Computed properties of KRb3Na2Ir2Br12 (Cm)

This crystal was built from Rb2NaIrBr6 (P-3m1; itself a constructed crystal) by replacing 25% of the Rb by K in an ordered pattern.

We optimised the atoms and lattice with plane-wave PBEsol in Quantum ESPRESSO, keeping the symmetry. We then ran the hybrid HSE06 (VASP) on the result.

Computing times, on virtual CPUs of a shared Intel Xeon server
Method | k-points | One run
PBEsol (Quantum ESPRESSO) | 3×3×3 | 11 min on 8 CPUs
r2SCAN (VASP) | 3×3×3 | not given
HLE17 (VASP) | 3×3×3 | not given
HSE06 (VASP) | 2×2×2 | not given
One run is the wall time to compute the 20-atom cell from scratch, at fixed geometry with those k-points, plus any analysis of its bands, orbitals and charges, which differs between methods.

Spin-orbit coupling is left out of the properties listed below, though the crystal holds Ir. The formation energy's elemental references include the Br2 molecule.

Property | Method and value
Band gap (eV) | PBEsol gives 1.65, HSE06 gives 3.19
Formation energy (eV/atom) | PBEsol gives −1.271
Volume per atom (Å³) | PBEsol gives 32.59

In PBEsol the gap is direct in this ordered cell; the valence edge is mainly Ir d and Br p; the conduction edge is mainly Ir d and Br p.

At 0 K, the machine-learned potential PET-MAD-S 1.6 finds no imaginary vibration in a supercell of 40 atoms.

data_KRb3Na2Ir2Br12
_symmetry_space_group_name_H-M 'Cm'
_symmetry_Int_Tables_number 8
_cell_length_a 18.943
_cell_length_b 7.307
_cell_length_c 12.646
_cell_angle_alpha 90
_cell_angle_beta 131.86
_cell_angle_gamma 90
loop_
_atom_site_label
_atom_site_fract_x
_atom_site_fract_y
_atom_site_fract_z
Na1 0.0005 0 0.0033
Na2 0.5003 0 0.4976
Br1 0.1474 0.2407 0.0673
Br2 0.1487 0.2596 0.5684
Br3 0.3528 0.2605 0.9356
Br4 0.3535 0.2414 0.4312
Br5 0.6468 0 0.8071
Br6 0.1491 0 0.3098
Br7 0.3521 0 0.1901
Br8 0.8545 0 0.6956
K1 0.8257 0 0.1584
Rb1 0.3392 0 0.6729
Rb2 0.1616 0 0.8273
Rb3 0.6639 0 0.3315
Ir1 0.7508 0 0.7516
Ir2 0.2505 0 0.2498